Relaxed crystal structures

Nb7Ge3 (P63/mmc), relaxed in r2SCAN:
{"group": "P6_3/mmc", "cell": {"a": 8.856, "c": 5.191}, "sites": [["Nb", "2c", "1/3", "2/3", 0.25], ["Nb", "6g", 0.5, 0, 0], ["Nb", "6h", 0.1237, 0.2474, 0.25], ["Ge", "6h", 0.7978, 0.5956, 0.25]]}

Nb2Ge (Pnma), no spin, relaxed in r2SCAN:
{"group": "Pnma", "cell": {"a": 6.821, "b": 3.545, "c": 8.497}, "sites": [["Nb", "4c", 0.0491, 0.25, 0.6714], ["Nb", "4c", 0.1369, 0.25, 0.0629], ["Ge", "4c", 0.7444, 0.25, 0.1395]]}

Nb7Ge3 (P21/m), relaxed in r2SCAN:
{"group": "P2_1/m", "cell": {"a": 6.849, "b": 3.521, "c": 28.673, "beta": 92.47}, "sites": [["Nb", "2e", 0.1399, 0.25, 0.0188], ["Ge", "2e", 0.7524, 0.25, 0.0415], ["Nb", "2e", 0.4605, 0.75, 0.0508], ["Nb", "2e", 0.9686, 0.75, 0.0978], ["Ge", "2e", 0.2641, 0.25, 0.107], ["Nb", "2e", 0.66, 0.25, 0.1297], ["Nb", "2e", 0.3938, 0.75, 0.1673], ["Ge", "2e", 0.7894, 0.75, 0.1902], ["Nb", "2e", 0.0839, 0.25, 0.1988], ["Nb", "2e", 0.5936, 0.25, 0.2465], ["Ge", "2e", 0.2999, 0.75, 0.2551], ["Nb", "2e", 0.9115, 0.75, 0.2786], ["Nb", "2e", 0.1927, 0.25, 0.3149], ["Ge", "2e", 0.8086, 0.25, 0.3408], ["Nb", "2e", 0.5172, 0.75, 0.3464], ["Nb", "2e", 1.0208, 0.75, 0.3959], ["Ge", "2e", 0.3259, 0.25, 0.4012], ["Nb", "2e", 0.7221, 0.25, 0.4313], ["Nb", "2e", 0.4354, 0.75, 0.4631], ["Nb", "2e", 0.8606, 0.75, 0.5127]]}

Nb7Ge3 (P21/m), relaxed in r2SCAN:
{"group": "P2_1/m", "cell": {"a": 6.854, "b": 3.518, "c": 57.239, "beta": 92.59}, "sites": [["Nb", "2e", 0.3672, 0.75, 0.0094], ["Ge", "2e", 0.7629, 0.75, 0.0208], ["Nb", "2e", 0.0583, 0.25, 0.0254], ["Nb", "2e", 0.5671, 0.25, 0.049], ["Ge", "2e", 0.2753, 0.75, 0.0536], ["Nb", "2e", 0.8882, 0.75, 0.065], ["Nb", "2e", 0.168, 0.25, 0.0839], ["Ge", "2e", 0.7809, 0.25, 0.0952], ["Nb", "2e", 0.4891, 0.75, 0.0999], ["Nb", "2e", 0.9979, 0.75, 0.1234], ["Ge", "2e", 0.2933, 0.25, 0.128], ["Nb", "2e", 0.689, 0.25, 0.1394], ["Nb", "2e", 0.4235, 0.75, 0.1583], ["Ge", "2e", 0.8192, 0.75, 0.1696], ["Nb", "2e", 0.1145, 0.25, 0.1743], ["Nb", "2e", 0.6234, 0.25, 0.1978], ["Ge", "2e", 0.3315, 0.75, 0.2024], ["Nb", "2e", 0.9445, 0.75, 0.2138], ["Nb", "2e", 0.2243, 0.25, 0.2327], ["Ge", "2e", 0.8371, 0.25, 0.244], ["Nb", "2e", 0.5453, 0.75, 0.2486], ["Nb", "2e", 0.0538, 0.75, 0.2722], ["Ge", "2e", 0.3496, 0.25, 0.2768], ["Nb", "2e", 0.7455, 0.25, 0.2882], ["Nb", "2e", 0.4797, 0.75, 0.307], ["Ge", "2e", 0.8755, 0.75, 0.3185], ["Nb", "2e", 0.1704, 0.25, 0.3229], ["Nb", "2e", 0.6801, 0.25, 0.3467], ["Ge", "2e", 0.387, 0.75, 0.3511], ["Nb", "2e", 0.9988, 0.75, 0.3628], ["Nb", "2e", 0.2796, 0.25, 0.381], ["Ge", "2e", 0.8953, 0.25, 0.3939], ["Nb", "2e", 0.6043, 0.75, 0.3971], ["Nb", "2e", 0.1082, 0.75, 0.4215], ["Ge", "2e", 0.4129, 0.25, 0.4243], ["Nb", "2e", 0.8065, 0.25, 0.4391], ["Nb", "2e", 0.5271, 0.75, 0.4557], ["Nb", "2e", 0.2219, 0.25, 0.4664], ["Nb", "2e", 0.9375, 0.75, 0.4796], ["Nb", "2e", 0.6525, 0.25, 0.4942]]}

Nb7Ge3 (Pnma), relaxed in r2SCAN:
{"group": "Pnma", "cell": {"a": 6.872, "b": 3.509, "c": 28.652}, "sites": [["Nb", "4c", 0.3493, 0.25, 0.2741], ["Ge", "4c", 0.0547, 0.75, 0.2821], ["Nb", "4c", 0.6625, 0.75, 0.3059], ["Nb", "4c", 0.9361, 0.25, 0.3421], ["Ge", "4c", 0.5465, 0.25, 0.3682], ["Nb", "4c", 0.2552, 0.75, 0.3745], ["Nb", "4c", 0.7512, 0.75, 0.422], ["Ge", "4c", 0.0569, 0.25, 0.4284], ["Nb", "4c", 0.4421, 0.25, 0.4593], ["Nb", "4c", 0.1576, 0.75, 0.4912]]}

Nb5Ge2 (P21/m), no spin, relaxed in r2SCAN:
{"group": "P2_1/m", "cell": {"a": 6.884, "b": 3.5, "c": 10.89, "beta": 112.27}, "sites": [["Nb", "2e", 0.1674, 0.25, 0.05], ["Ge", "2e", 0.8221, 0.25, 0.1257], ["Nb", "2e", 0.5398, 0.75, 0.1423], ["Nb", "2e", 0.118, 0.75, 0.2785], ["Ge", "2e", 0.4341, 0.25, 0.2958], ["Nb", "2e", 0.8726, 0.25, 0.3843], ["Nb", "2e", 0.6425, 0.75, 0.4752]]}

Nb7Ge3 (I4/mcm), relaxed in r2SCAN:
{"group": "I4/mcm", "cell": {"a": 10.242, "c": 26.275}, "sites": [["Nb", "4a", 0, 0, 0.25], ["Nb", "8f", 0, 0, 0.0508], ["Ge", "8f", 0, 0, 0.15], ["Nb", "4b", 0, 0.5, 0.25], ["Nb", "8g", 0, 0.5, 0.0506], ["Nb", "8g", 0, 0.5, 0.1506], ["Nb", "16k", 0.0817, 0.2283, 0], ["Nb", "32m", 0.0772, 0.2242, 0.1988], ["Nb", "32m", 0.078, 0.2246, 0.3992], ["Ge", "8h", 0.1614, 0.6614, 0], ["Ge", "16l", 0.1638, 0.6638, 0.202], ["Ge", "16l", 0.1631, 0.6631, 0.3995]]}

Nb5Ge3 (I4/mcm), no spin, relaxed in r2SCAN:
{"group": "I4/mcm", "cell": {"a": 10.188, "c": 5.138}, "sites": [["Ge", "4a", 0, 0, 0.25], ["Nb", "4b", 0, 0.5, 0.25], ["Nb", "16k", 0.0757, 0.2223, 0], ["Ge", "8h", 0.1654, 0.6654, 0]]}

Nb7Ge3 (P63mc), relaxed in r2SCAN:
{"group": "P6_3mc", "cell": {"a": 8.851, "c": 5.173}, "sites": [["Nb", "2b", "1/3", "2/3", 0.06], ["Nb", "6c", 0.1271, 0.8729, 0.2593], ["Nb", "6c", 0.5413, 0.4587, -0.0399], ["Ge", "6c", 0.8081, 0.1919, 0.2837]]}

Nb11Ge4 (C2/m), no spin, relaxed in r2SCAN:
{"group": "C2/m", "cell": {"a": 21.68, "b": 3.484, "c": 6.926, "beta": 93.87}, "sites": [["Nb", "2a", 0, 0, 0], ["Nb", "4i", 0.0258, 0.5, 0.3002], ["Nb", "4i", 0.074, 0, 0.5978], ["Ge", "4i", 0.1108, 0, 0.2217], ["Nb", "4i", 0.12, 0.5, 0.9219], ["Nb", "4i", 0.1832, 0.5, 0.4403], ["Ge", "4i", 0.1928, 0, 0.7347], ["Nb", "4i", 0.2258, 0, 0.1309]]}

Nb7Ge3 (Pnma), relaxed in r2SCAN:
{"group": "Pnma", "cell": {"a": 17.661, "b": 3.509, "c": 11.148}, "sites": [["Nb", "4c", 0.0421, 0.25, 0.1282], ["Nb", "4c", 0.0854, 0.25, 0.8202], ["Nb", "4c", 0.1317, 0.25, 0.3975], ["Nb", "4c", 0.237, 0.25, 0.0036], ["Nb", "4c", 0.2932, 0.25, 0.2879], ["Nb", "4c", 0.3245, 0.25, 0.7113], ["Nb", "4c", 0.4364, 0.25, 0.0822], ["Ge", "4c", 0.1769, 0.25, 0.622], ["Ge", "4c", 0.384, 0.25, 0.4884], ["Ge", "4c", 0.4651, 0.25, 0.821]]}
